Relaxed point defects in RbTbMo2O8 (C2/c)

Each is one defect in a periodic cell, named by the atoms that it adds and removes. Nearby atoms may have rearranged, and its site needn't be the most stable one. Unless it was free, the lattice is the bulk crystal's, which may come from another functional.

Mo in place of one O atom (Mo17O63Rb8Tb8, charge +6), loosely relaxed in r2SCAN:
96
Lattice="-10.646 0 0.0205 -0.5362 0 -11.6889 5.0549 -10.3612 -5.8547" pbc="T T T"
Mo -0.002 -10.355 -16.138
Rb 3.215 -8.453 -16.142
Mo -4.238 -10.356 -15.995
O 0.042 -8.682 -15.371
O -6.251 -6.223 -15.075
O -2.961 -9.267 -14.747
O 1.177 -6.294 -14.572
O -5.7 -9.567 -14.204
O -1.718 -6.861 -13.786
Mo -6.87 -5.043 -13.796
O -0.441 -4.301 -13.554
O 2.34 -9.548 -13.5
O -3.161 -4.473 -13.547
Tb 0.641 -8.21 -13.2
Mo 3.892 -10.322 -13.082
Rb -4.568 -7.344 -13.076
Tb -4.526 -2.601 -13.085
Mo 1.421 -5.025 -13.021
Mo -1.81 -5.339 -12.929
O -0.962 -9.645 -12.801
O -7.746 -6.313 -12.573
O -5.962 -4.283 -12.557
O -2.335 -1.695 -12.459
O -3.563 -9.613 -12.084
O 0.108 -6.136 -11.872
O -8.918 -3.815 -11.866
O -5.493 -1.107 -11.797
O -6.301 -9.171 -11.548
O -8.222 -0.755 -11.262
O -2.395 -5.541 -11.175
O 1.253 -8.668 -10.965
O -3.977 -3.461 -10.839
O -5.277 -5.992 -10.587
O -0.205 -0.756 -10.542
Mo -5.005 -10.311 -10.315
Mo 1.374 -10.335 -10.184
Rb -1.888 -8.423 -10.224
Tb -7.099 -7.591 -10.171
Mo 0.277 -5.419 -10.088
Rb -7.088 -3.062 -10.143
Tb -1.896 -2.207 -10.127
Mo -3.988 -5.018 -9.938
O -3.475 -0.684 -9.861
O 0.041 -3.701 -9.809
O 1.894 -5.913 -9.727
O -4.915 -8.655 -9.529
O -6.083 -0.762 -9.123
O 2.66 -9.217 -8.945
O -0.754 -6.182 -8.939
O -2.642 -3.984 -8.776
O -3.4 -6.268 -8.62
O -8.856 -1.146 -8.598
O -5.337 -4.421 -8.462
O -0.104 -9.606 -8.403
O -6.567 -6.752 -8.022
O -1.245 -1.622 -8
O -8 -4.332 -7.665
O -2.71 -9.588 -7.643
Mo -7.576 -0.038 -7.373
Mo -1.163 -10.359 -7.256
Tb -4.315 -8.039 -7.321
Rb 1.03 -7.367 -7.263
Mo -2.183 -5.154 -7.298
Mo -6.502 -5.119 -7.264
Rb -4.351 -1.98 -7.276
Tb 0.948 -2.693 -7.25
O -5.976 -9.573 -7.001
O -0.65 -4.391 -6.964
O -7.509 -1.684 -6.567
O -2.145 -6.785 -6.548
O 2.065 -9.66 -6.283
O -3.311 -4.388 -6.09
O -5.2 -6.339 -5.966
O 0.104 -1.076 -5.995
O -5.972 -4.036 -5.752
O -0.695 -9.245 -5.721
O 2.723 -5.978 -5.574
O -2.616 -0.731 -5.466
O -3.778 -8.697 -5.086
O 1.488 -3.565 -5.019
O 0.008 -5.938 -4.889
Mo -4.579 -5.192 -4.676
O -5.21 -0.809 -4.699
Mo 1.558 -5.278 -4.495
Tb -1.585 -7.674 -4.432
Tb -6.891 -2.293 -4.387
Rb -1.451 -3.109 -4.289
O -3.124 -5.906 -4.065
O -8.521 -0.734 -4.058
O -5.001 -3.835 -3.43
O -0.494 -0.706 -3.357
O -7.767 -4.017 -2.887
O -3.191 -1.113 -2.813
O -6.3 -1.657 -2.16
Mo -1.911 -0.009 -1.572
Rb -9.434 -1.679 -1.484

Mo in place of one O atom (Mo17O63Rb8Tb8, charge +8), loosely relaxed in r2SCAN:
96
Lattice="-10.646 0 0.0205 -0.5362 0 -11.6889 5.0549 -10.3612 -5.8547" pbc="T T T"
Rb 3.445 -8.287 -16.196
O 0.844 -8.807 -15.188
O -2.599 -9.42 -14.894
O -6.327 -5.948 -14.885
Mo 1.206 -10.289 -14.358
O 1.624 -6.275 -14.366
O -5.57 -9.617 -14.206
O -0.346 -4.481 -14.147
O -1.372 -6.945 -13.734
O -2.947 -4.606 -13.492
Tb -4.411 -3.05 -13.257
O -0.319 -10.036 -13.169
O 2.3 -9.4 -13.104
Mo -7.76 -5.095 -13.13
Mo 4.078 -10.331 -13.027
Rb -4.584 -7.164 -13.03
Mo -1.377 -5.248 -12.995
Tb 0.804 -7.665 -12.87
O -6.208 -4.324 -12.772
O -2.386 -1.661 -12.582
O -7.704 -6.749 -12.285
O -3.148 -9.592 -12.229
O -5.501 -1.322 -12.179
O -8.827 -4.337 -11.997
O -0.192 -6.262 -11.64
O -6.369 -9.233 -11.501
O -0.934 -4.042 -11.51
O -8.098 -0.784 -11.423
O -2.881 -5.9 -11.218
Mo -4.904 -0.099 -11.096
O -3.965 -3.464 -10.904
O 1.121 -8.805 -10.751
O -5.482 -5.892 -10.458
O -0.059 -0.827 -10.486
Mo -5.06 -10.306 -10.29
Rb -1.926 -8.187 -10.158
Mo 0.318 -5.106 -10.175
Rb -7.032 -3.203 -10.155
Tb -1.829 -2.504 -10.237
Tb -7.147 -7.394 -10.124
Mo -3.928 -5.122 -10.081
O -3.203 -0.603 -10.114
Mo -9.198 -0.043 -10.127
O 1.868 -5.882 -9.827
Mo 0.849 -10.117 -9.587
O -4.841 -8.75 -9.527
O -5.432 -0.852 -9.469
O 0.348 -3.438 -9.408
O -0.72 -5.899 -9.04
O 2.628 -9.168 -8.792
O -2.657 -4.021 -8.815
O -3.462 -6.269 -8.563
O -8.705 -1.122 -8.573
O -5.402 -4.41 -8.253
O -0.265 -9.559 -8.222
O -2.114 -1.155 -8.047
O -6.476 -6.897 -7.942
O -2.946 -9.55 -7.714
O -8.029 -4.572 -7.592
Mo -7.302 -0.124 -7.507
Tb -4.379 -7.806 -7.271
Mo -2.14 -5.215 -7.319
Tb 1.159 -3.002 -7.271
Rb 0.997 -7.137 -7.226
Mo -6.449 -5.23 -7.151
O -5.884 -9.682 -6.987
O -0.636 -4.354 -6.918
Rb -4.361 -2.373 -6.766
O -7.276 -1.743 -6.722
O -2.037 -6.898 -6.572
O 2.019 -9.675 -6.305
O 0.027 -1.16 -6.214
O -3.203 -4.561 -6.117
O -5.196 -6.328 -5.882
O -0.599 -9.248 -5.579
O -6.058 -4.138 -5.606
O 2.717 -6.012 -5.365
O 1.576 -3.57 -5.064
O -3.752 -8.781 -4.996
O 0.124 -6.02 -4.614
O -5.311 -0.772 -4.6
Mo -4.743 -5.22 -4.358
Rb -1.471 -3.26 -4.36
Tb -7.011 -2.513 -4.432
Tb -1.599 -7.426 -4.313
Mo 1.672 -5.24 -4.233
O -8.616 -0.782 -4.234
O -3.205 -6.003 -3.938
O -4.616 -3.527 -3.673
O -0.553 -0.752 -3.331
O -7.725 -4.051 -2.999
O -3.198 -1.122 -2.97
O -6.767 -1.506 -2.314
Mo -1.756 -0.049 -1.702
Rb -9.519 -2.137 -1.438
Mo -6.683 -0.117 -1.329

Mo in place of one O atom (Mo17O63Rb8Tb8, charge -2), loosely relaxed in r2SCAN:
96
Lattice="-10.646 0 0.0205 -0.5362 0 -11.6889 5.0549 -10.3612 -5.8547" pbc="T T T"
Rb 3.408 -8.195 -16.304
Mo -4.244 -10.261 -15.961
O -6.323 -5.915 -15.011
O 0.698 -8.987 -14.899
O -2.801 -9.201 -14.79
O -5.462 -9.341 -14.519
O 1.565 -6.244 -14.431
O -1.508 -6.789 -13.889
O -2.967 -4.424 -13.453
Mo -2.398 -10.309 -13.253
Mo 4.15 -10.169 -13.293
Rb -4.583 -7.118 -13.159
Mo -7.802 -5.127 -13.206
Mo -1.403 -5.169 -13.09
Tb -4.601 -2.797 -13.137
Tb 0.839 -7.934 -12.991
O -6.237 -4.383 -12.85
O -0.915 -9.503 -12.731
O -2.277 -1.737 -12.471
O -7.689 -6.768 -12.413
O -3.546 -9.562 -12.155
O -8.843 -4.336 -12.052
O -5.519 -1.18 -11.883
O -0.138 -6.282 -11.828
O -6.261 -9.178 -11.588
O -0.914 -4.083 -11.535
O -2.851 -6.028 -11.295
O -8.164 -0.656 -11.277
O -4.182 -3.7 -11.02
O 1.32 -8.662 -10.866
O -0.112 -0.808 -10.601
O -5.485 -6.071 -10.514
Mo 0.349 -5.193 -10.287
Mo -4.93 -0.047 -10.345
Rb -1.834 -8.414 -10.186
Tb -7.142 -7.631 -10.203
Mo -3.945 -5.257 -10.175
Rb -7.108 -3.072 -10.207
Tb -1.684 -2.418 -10.238
Mo 1.315 -10.344 -10.066
O -3.549 -1.352 -9.983
O 1.913 -5.939 -9.93
O -4.938 -8.734 -9.512
O 0.453 -3.544 -9.49
O -0.69 -5.994 -9.137
O -6.015 -0.714 -9.105
O -2.649 -4.12 -8.999
O 2.651 -9.255 -8.85
O -3.481 -6.326 -8.579
O -8.815 -1.081 -8.603
Mo -2.971 -0.046 -8.555
O -5.443 -4.438 -8.371
O -0.08 -9.594 -8.295
O -6.648 -6.845 -7.961
O -1.591 -1.533 -8.041
O -2.686 -9.508 -7.586
O -8.043 -4.393 -7.596
Mo -2.176 -5.15 -7.415
Tb -4.331 -7.995 -7.328
Rb 1.008 -7.256 -7.275
Tb 1.058 -2.745 -7.295
Mo -6.503 -5.194 -7.217
Rb -4.562 -2.158 -7.068
O -5.936 -9.606 -6.988
O -0.652 -4.321 -7.034
O -1.993 -6.775 -6.621
O -7.409 -1.628 -6.594
O -3.255 -4.397 -6.266
O 2.133 -9.734 -6.101
O -5.169 -6.261 -6.019
O 0.105 -1.146 -6.019
O -6.063 -4.059 -5.662
O -0.57 -9.19 -5.595
O 2.684 -5.931 -5.454
O -2.759 -0.771 -5.385
O -3.704 -8.615 -5.146
O 1.495 -3.529 -5.077
O 0.098 -5.994 -4.679
O -5.32 -0.73 -4.611
Mo -4.736 -5.135 -4.469
Mo -10.116 -0.013 -4.501
Tb -1.625 -7.537 -4.432
Rb -1.558 -3.128 -4.424
Tb -6.931 -2.316 -4.363
Mo 1.624 -5.174 -4.292
O -3.178 -5.897 -4.082
O -8.535 -0.735 -4.078
O -4.61 -3.491 -3.697
O -0.503 -0.799 -3.337
O -7.728 -4.026 -3.065
O -3.219 -1.141 -2.706
O 0.172 -4.353 -2.548
O -6.43 -1.602 -2.176
Mo -1.885 -0.068 -1.51
Rb -9.36 -1.941 -1.448
Mo -6.232 -0.011 -1.3

Mo in place of one O atom (Mo17O63Rb8Tb8, charge +3, atomic moments summing to 0.9 μB), loosely relaxed in r2SCAN:
96
Lattice="-10.646 0 0.0205 -0.5362 0 -11.6889 5.0549 -10.3612 -5.8547" pbc="T T T"
Rb 3.274 -8.405 -16.112
Mo -4.181 -10.345 -15.971
O 0.162 -8.744 -15.366
O -6.352 -5.993 -14.916
O -2.869 -9.213 -14.741
O -5.648 -9.599 -14.208
O 1.322 -6.264 -14.237
O -3.088 -4.499 -13.71
O 2.384 -9.685 -13.539
Mo -7.46 -5.283 -13.38
Tb 0.763 -8.278 -13.22
Rb -4.585 -7.336 -13.172
O -1.168 -6.579 -13.195
Tb -4.538 -2.705 -13.199
Mo 0.128 -5.14 -13.08
O -0.89 -9.664 -12.825
O -6.146 -4.36 -12.745
O -7.48 -6.848 -12.524
O -2.379 -1.619 -12.479
Mo -2.263 -5.039 -12.301
O -8.833 -4.522 -12.239
O -3.505 -9.606 -12.064
O -5.425 -1.163 -11.832
O -0.847 -3.842 -11.669
O -6.269 -9.248 -11.539
O -3.526 -3.786 -11.221
O -8.165 -0.771 -11.232
O -3.011 -6.266 -11.138
O 1.249 -8.68 -10.988
O -5.632 -5.82 -10.472
O -0.149 -0.72 -10.541
Mo -4.976 -10.36 -10.295
Mo 0.476 -5.063 -10.315
Mo -4.988 -0.049 -10.303
Mo 1.389 -10.343 -10.183
Rb -1.789 -8.466 -10.178
Tb -7.105 -7.595 -10.198
Rb -7.163 -3.166 -10.231
Tb -1.77 -2.334 -10.177
O 1.971 -5.944 -9.967
Mo -4.105 -5.212 -9.904
O -3.434 -0.812 -9.921
O 0.517 -3.401 -9.555
O -4.872 -8.702 -9.524
O -0.742 -5.922 -9.453
O -6.033 -0.825 -9.162
O 2.647 -9.221 -8.955
O -2.738 -4.043 -8.826
O -8.783 -1.093 -8.575
O -3.472 -6.346 -8.494
O -0.068 -9.596 -8.36
O -5.402 -4.403 -8.351
O -6.583 -6.823 -7.97
O -1.192 -1.679 -8.002
O -2.678 -9.618 -7.606
O -8.036 -4.44 -7.59
Mo 3.118 -10.328 -7.402
Rb 0.952 -7.164 -7.368
Mo -7.522 -0.032 -7.354
Tb -4.326 -8.035 -7.268
Mo -2.228 -5.166 -7.316
Tb 0.98 -2.775 -7.345
Rb -4.333 -2.034 -7.266
Mo -6.493 -5.187 -7.198
Mo -1.093 -0.025 -7.227
O -5.97 -9.582 -6.984
O -0.649 -4.435 -7.044
O -2.017 -6.823 -6.576
O -7.404 -1.677 -6.583
O 2.057 -9.56 -6.261
O -3.275 -4.436 -6.12
O 0.156 -1.118 -6.007
O -5.203 -6.332 -5.944
O -0.662 -9.281 -5.69
O -6.015 -4.098 -5.66
O -2.612 -0.752 -5.467
O 2.668 -6.003 -5.404
O 1.503 -3.549 -5.183
O -3.723 -8.699 -5.08
O -5.21 -0.772 -4.69
O 0.059 -5.921 -4.578
Tb -1.519 -7.622 -4.465
Mo -4.7 -5.22 -4.466
Mo 1.618 -5.108 -4.353
Rb -1.537 -3.118 -4.412
Tb -6.827 -2.359 -4.378
O -8.493 -0.797 -4.05
O -3.206 -6.037 -4.048
O -4.619 -3.591 -3.672
O -0.466 -0.749 -3.335
O -7.633 -4.172 -3.151
O -3.202 -1.095 -2.803
O 0.312 -3.965 -2.635
O -6.276 -1.671 -2.163
Rb -9.339 -1.756 -1.412
Mo -6.181 -0.018 -1.378

Mo in place of one O atom (Mo17O63Rb8Tb8, charge +1, atomic moments summing to 0.9 μB), loosely relaxed in r2SCAN:
96
Lattice="-10.646 0 0.0205 -0.5362 0 -11.6889 5.0549 -10.3612 -5.8547" pbc="T T T"
Rb 3.213 -8.642 -16.088
O 0.198 -8.758 -15.354
O -2.922 -9.251 -14.772
O 1.852 -6.351 -14.565
O -5.677 -9.58 -14.172
O -1.481 -6.848 -13.816
O 2.356 -9.605 -13.453
O -2.896 -4.394 -13.461
Mo -2.464 -10.323 -13.215
Tb 0.756 -7.987 -13.178
Rb -4.613 -7.172 -13.219
Mo -7.664 -5.222 -13.117
Mo -1.376 -5.199 -13.076
Tb -4.533 -2.776 -13.071
O -0.901 -9.57 -12.845
O -6.118 -4.458 -12.744
O -7.623 -6.857 -12.357
O -2.347 -1.659 -12.445
O -3.522 -9.531 -12.083
O -8.834 -4.363 -12.111
O -0.069 -6.301 -11.853
O -5.472 -1.133 -11.842
O -6.287 -9.241 -11.495
O -0.944 -4.085 -11.543
O -2.872 -5.997 -11.328
O -8.214 -0.788 -11.276
O 1.259 -8.733 -10.95
O -4.017 -3.551 -10.911
O -5.488 -5.937 -10.493
O -0.178 -0.783 -10.521
Mo -5.015 -10.331 -10.278
Mo 0.352 -5.191 -10.305
Mo -5.007 -0.034 -10.295
Rb -1.797 -8.353 -10.222
Tb -7.103 -7.571 -10.182
Mo -3.91 -5.217 -10.167
Rb -7.124 -3.17 -10.204
Tb -1.798 -2.398 -10.23
Mo -9.266 -0.011 -10.133
O 1.896 -5.951 -9.91
O -3.444 -0.803 -9.929
O -4.928 -8.695 -9.478
O 0.447 -3.54 -9.541
O -0.735 -5.951 -9.152
O -6.057 -0.805 -9.146
O 2.664 -9.249 -8.946
O -2.642 -4.096 -8.938
O -3.499 -6.324 -8.614
O -8.81 -1.106 -8.58
O -0.112 -9.594 -8.373
O -5.443 -4.379 -8.266
O -6.563 -6.829 -7.974
O -1.251 -1.649 -7.998
O -2.725 -9.544 -7.589
O -8.076 -4.391 -7.647
Mo -2.154 -5.227 -7.43
Rb 0.938 -7.237 -7.32
Tb 0.974 -2.759 -7.334
Rb -4.325 -1.983 -7.316
Mo -1.181 -10.344 -7.224
Tb -4.377 -7.967 -7.245
Mo -6.559 -5.183 -7.222
Mo -1.143 -0.004 -7.206
O -5.981 -9.589 -6.985
O -0.667 -4.383 -6.994
O -2.084 -6.843 -6.626
O -7.41 -1.608 -6.575
O 2.042 -9.612 -6.281
O -3.347 -4.473 -6.304
O 0.148 -1.1 -5.99
O -5.383 -6.299 -5.761
O -0.688 -9.268 -5.673
O -6.154 -4.032 -5.601
O 2.535 -6.06 -5.545
O -2.609 -0.797 -5.44
O -3.828 -8.73 -5.075
O 1.503 -3.441 -5.082
O 0.045 -6.047 -4.703
O -5.22 -0.777 -4.693
Mo -4.315 -4.914 -4.574
Tb -1.488 -7.584 -4.372
Rb -1.474 -3.131 -4.403
Tb -6.902 -2.232 -4.351
Mo -3.667 -0.003 -4.308
Mo -6.713 -5.506 -4.235
Mo 1.467 -5.023 -4.241
O -3.059 -6.012 -3.964
O -8.497 -0.694 -4.037
O -4.519 -3.471 -3.556
O -0.462 -0.786 -3.309
O -7.542 -4.049 -3.051
O -3.211 -1.12 -2.758
O 0.264 -4.464 -2.579
O -6.386 -1.621 -2.143
Mo -1.935 -0.011 -1.552
Rb -9.392 -2.005 -1.428

Mo in place of one O atom (Mo17O63Rb8Tb8, charge +5, atomic moments summing to 0.9 μB), loosely relaxed in r2SCAN:
96
Lattice="-10.646 0 0.0205 -0.5362 0 -11.6889 5.0549 -10.3612 -5.8547" pbc="T T T"
Rb 3.296 -8.458 -16.131
O 0.184 -8.704 -15.351
O -6.349 -6.026 -14.905
O -2.873 -9.207 -14.732
O -5.654 -9.639 -14.217
O 1.212 -6.178 -14.248
O -3.259 -4.498 -13.715
O 2.381 -9.654 -13.534
Mo -7.443 -5.4 -13.546
Mo -0.047 -4.933 -13.268
Tb 0.797 -8.219 -13.165
Rb -4.594 -7.398 -13.182
O -1.179 -6.454 -13.089
O -0.887 -9.59 -12.807
O -6.357 -4.35 -12.717
O -7.603 -6.869 -12.546
O -2.365 -1.683 -12.474
Mo -2.378 -4.936 -12.313
O -3.507 -9.621 -12.054
O 1.521 -4.719 -12.131
O -5.44 -1.147 -11.796
O -0.814 -3.957 -11.696
O -6.253 -9.247 -11.552
O -3.033 -6.271 -11.185
O -3.564 -3.771 -11.19
O -8.142 -0.765 -11.216
O 1.257 -8.625 -10.928
O -5.617 -5.838 -10.484
O -0.118 -0.806 -10.526
Mo 0.786 -4.98 -10.311
Mo -4.962 -0.007 -10.283
Mo 1.372 -10.308 -10.156
Rb -1.816 -8.475 -10.16
Tb -7.052 -7.659 -10.166
Rb -7.035 -3.091 -10.188
Tb -1.803 -2.312 -10.159
Mo -9.23 -0.004 -10.097
O -0.504 -6.017 -9.88
Mo -4.098 -5.257 -9.885
O -3.419 -0.808 -9.9
O 2.198 -5.831 -9.789
O -4.9 -8.707 -9.513
O 0.601 -3.458 -9.446
O -6.01 -0.762 -9.134
O 2.662 -9.244 -8.924
O -2.669 -4.105 -8.851
O -8.755 -1.097 -8.558
O -3.432 -6.383 -8.5
O -0.073 -9.597 -8.346
O -5.356 -4.435 -8.334
O -1.219 -1.692 -7.99
O -6.544 -6.85 -7.946
O -2.68 -9.62 -7.588
O -8.003 -4.431 -7.575
Rb 0.956 -7.205 -7.388
Tb -4.349 -8.076 -7.259
Mo -2.248 -5.169 -7.289
Tb 1.018 -2.734 -7.286
Rb -4.337 -2.003 -7.259
Mo -7.495 -0.007 -7.341
Mo -6.482 -5.204 -7.197
Mo -1.113 -0.029 -7.227
O -0.655 -4.478 -7.07
O -5.967 -9.636 -6.971
O -2.029 -6.815 -6.561
O -7.368 -1.658 -6.573
O 2.066 -9.61 -6.247
O -3.32 -4.423 -6.095
O 0.134 -1.128 -5.989
O -5.19 -6.35 -5.912
O -0.639 -9.259 -5.688
O -6.021 -4.113 -5.656
O -2.635 -0.69 -5.46
O 2.705 -6.053 -5.432
O 1.576 -3.569 -5.221
O -3.74 -8.723 -5.066
O 0.07 -5.923 -4.652
O -5.221 -0.746 -4.676
Tb -1.518 -7.651 -4.473
Mo -4.632 -5.186 -4.541
Rb -1.64 -3.022 -4.475
Mo 1.636 -5.146 -4.425
Tb -6.821 -2.338 -4.383
Mo -10.033 -0.012 -4.437
O -3.184 -6.022 -4.041
O -8.495 -0.802 -4.041
O -4.676 -3.602 -3.668
O -0.463 -0.767 -3.331
O -7.699 -4.161 -3.105
O 0.269 -3.868 -2.88
O -3.226 -1.111 -2.791
O -6.267 -1.669 -2.148
Tb -4.132 -2.673 -1.521
Mo -1.934 -0.021 -1.534
Rb -9.301 -1.711 -1.414
Mo -6.18 -0.008 -1.356

Mo in place of one O atom (Mo17O63Rb8Tb8, charge +7, atomic moments summing to 0.9 μB), loosely relaxed in r2SCAN:
96
Lattice="-10.646 0 0.0205 -0.5362 0 -11.6889 5.0549 -10.3612 -5.8547" pbc="T T T"
Mo 0.001 -10.354 -16.13
Rb 3.233 -8.449 -16.133
Mo -4.238 -10.352 -15.983
O 0.039 -8.678 -15.362
O -6.154 -6.243 -15.049
O -2.963 -9.268 -14.726
O 1.063 -6.239 -14.587
O -5.699 -9.564 -14.188
Mo -6.792 -5.067 -13.893
O -1.729 -6.843 -13.76
O -3.175 -4.452 -13.598
O 2.339 -9.523 -13.491
O -0.48 -4.229 -13.502
Tb 0.618 -8.213 -13.196
Mo 3.884 -10.312 -13.072
Tb -4.527 -2.592 -13.073
Rb -4.541 -7.369 -13.019
Mo 1.289 -4.959 -13.048
Mo -1.874 -5.322 -12.904
O -0.957 -9.658 -12.788
O -7.796 -6.214 -12.746
O -5.793 -4.449 -12.644
O -2.342 -1.705 -12.442
O -3.555 -9.636 -12.061
O 0.105 -6.087 -11.872
O -8.852 -3.794 -11.922
O -5.495 -1.116 -11.778
O -6.301 -9.169 -11.536
O -2.438 -5.522 -11.19
O -8.222 -0.754 -11.248
O 1.233 -8.665 -10.951
O -4.01 -3.471 -10.821
O -5.313 -6 -10.577
O -0.206 -0.749 -10.531
Mo -5.002 -10.32 -10.308
Mo 1.365 -10.334 -10.174
Rb -1.891 -8.411 -10.212
Tb -7.064 -7.634 -10.104
Mo 0.308 -5.406 -10.073
Rb -7.089 -3.05 -10.143
Tb -1.898 -2.195 -10.123
Mo -4.102 -4.983 -9.859
O 0.111 -3.692 -9.788
O -3.475 -0.687 -9.844
O 1.92 -5.932 -9.747
O -4.919 -8.66 -9.512
O -6.083 -0.757 -9.117
O 2.65 -9.225 -8.921
O -0.749 -6.158 -8.93
O -2.618 -3.984 -8.78
O -3.383 -6.273 -8.649
O -8.853 -1.145 -8.594
O -0.112 -9.637 -8.398
O -5.355 -4.416 -8.439
O -6.545 -6.759 -7.979
O -1.25 -1.616 -7.99
O -8.045 -4.358 -7.686
O -2.71 -9.602 -7.634
Mo -2.136 -5.168 -7.36
Mo -7.574 -0.047 -7.362
Tb -4.308 -8.046 -7.314
Rb 1.031 -7.412 -7.287
Tb 0.938 -2.668 -7.259
Rb -4.35 -1.958 -7.279
Mo -6.565 -5.121 -7.222
O -5.98 -9.574 -6.992
O -0.621 -4.41 -6.983
O -2.171 -6.768 -6.556
O -7.519 -1.7 -6.563
O 2.066 -9.671 -6.261
O -3.297 -4.347 -6.114
O 0.098 -1.076 -5.983
O -5.161 -6.328 -5.937
O -6.02 -4.026 -5.779
O -0.694 -9.252 -5.722
O 2.745 -6 -5.597
O -2.62 -0.717 -5.457
O -3.764 -8.692 -5.078
O -0.004 -5.996 -4.985
O 1.451 -3.602 -5.004
Mo -4.453 -5.122 -4.789
O -5.212 -0.818 -4.696
Mo 1.522 -5.322 -4.55
Tb -1.59 -7.698 -4.421
Tb -6.886 -2.275 -4.39
Rb -1.434 -3.085 -4.292
O -3.097 -5.905 -4.069
O -8.524 -0.75 -4.042
O -5.008 -3.843 -3.485
O -0.496 -0.703 -3.349
O -7.722 -4.064 -2.879
O -3.188 -1.119 -2.804
O -6.291 -1.695 -2.134
Mo -1.914 -0.019 -1.554
Rb -9.44 -1.635 -1.464
Mo -6.222 -0.019 -1.388

Mo in place of one O atom (Mo17O63Rb8Tb8, charge -1, atomic moments summing to 0.8 μB), loosely relaxed in r2SCAN:
96
Lattice="-10.646 0 0.0205 -0.5362 0 -11.6889 5.0549 -10.3612 -5.8547" pbc="T T T"
Mo -4.237 -10.276 -15.976
O 0.689 -8.944 -15.09
O -6.315 -5.921 -15.009
O -2.845 -9.205 -14.769
O 1.563 -6.258 -14.451
O -5.558 -9.318 -14.406
O -1.478 -6.821 -13.879
O -2.968 -4.433 -13.456
Mo -2.451 -10.309 -13.222
Mo -7.798 -5.162 -13.22
Tb -4.602 -2.825 -13.156
Mo 4.249 -10.192 -13.143
Tb 0.76 -7.904 -13.075
Rb -4.571 -7.077 -13.148
Mo -1.401 -5.178 -13.087
O -0.896 -9.555 -12.806
O -6.242 -4.379 -12.849
O -2.261 -1.702 -12.494
O -7.708 -6.824 -12.435
O -3.529 -9.527 -12.089
O -8.846 -4.379 -12.057
O -5.511 -1.179 -11.887
O -0.136 -6.292 -11.829
O -6.218 -9.177 -11.485
O -0.914 -4.085 -11.548
O -2.847 -6.01 -11.278
O -8.187 -0.713 -11.264
O -4.156 -3.675 -11.015
O 1.292 -8.696 -10.917
O -0.157 -0.763 -10.574
O -5.475 -6.072 -10.517
Mo 0.355 -5.188 -10.297
Tb -1.687 -2.442 -10.253
Mo -5.052 -0.096 -10.309
Rb -1.802 -8.387 -10.182
Tb -7.154 -7.585 -10.191
Mo -3.946 -5.239 -10.161
Rb -7.139 -3.156 -10.226
Mo 1.356 -10.36 -10.122
O -3.529 -1.262 -10.057
O 1.908 -5.95 -9.918
O 0.463 -3.532 -9.519
O -4.871 -8.749 -9.444
O -0.693 -5.969 -9.143
O -6.094 -0.791 -9.119
O -2.659 -4.092 -8.979
O 2.655 -9.26 -8.894
O -3.466 -6.316 -8.574
O -8.862 -1.041 -8.552
Mo -2.954 -0.044 -8.575
O -5.446 -4.45 -8.384
O -0.086 -9.574 -8.291
O -1.471 -1.476 -8.123
O -6.656 -6.85 -7.962
O -2.682 -9.518 -7.555
O -8.037 -4.353 -7.615
Mo -2.183 -5.153 -7.404
Tb -4.317 -7.973 -7.299
Rb 0.991 -7.224 -7.27
Tb 1.034 -2.767 -7.301
Mo -6.518 -5.194 -7.215
Rb -4.557 -2.177 -7.097
O -5.965 -9.592 -6.994
O -0.656 -4.318 -7.035
O -2.001 -6.781 -6.607
O -7.422 -1.614 -6.581
O -3.252 -4.396 -6.251
O 2.103 -9.692 -6.158
O -5.169 -6.261 -6.013
O 0.123 -1.137 -5.986
O -6.051 -4.051 -5.671
O -0.592 -9.212 -5.567
O 2.683 -5.91 -5.484
O -2.697 -0.786 -5.428
O -3.725 -8.62 -5.114
O 1.498 -3.507 -5.081
O 0.096 -5.997 -4.684
Rb 3.908 -8.167 -4.621
O -5.281 -0.732 -4.627
Mo -4.729 -5.139 -4.472
Tb -1.615 -7.517 -4.413
Rb -1.544 -3.152 -4.404
Tb -6.914 -2.354 -4.364
Mo -10.07 -0.005 -4.417
Mo 1.622 -5.158 -4.307
O -3.171 -5.907 -4.074
O -8.502 -0.758 -4.047
O -4.607 -3.49 -3.694
O -0.477 -0.811 -3.3
O -7.725 -4.039 -3.07
O -3.224 -1.129 -2.73
O 0.17 -4.37 -2.547
O -6.409 -1.599 -2.185
Mo -1.91 -0.043 -1.516
Rb -9.358 -1.98 -1.426
Mo -6.221 -0.016 -1.326
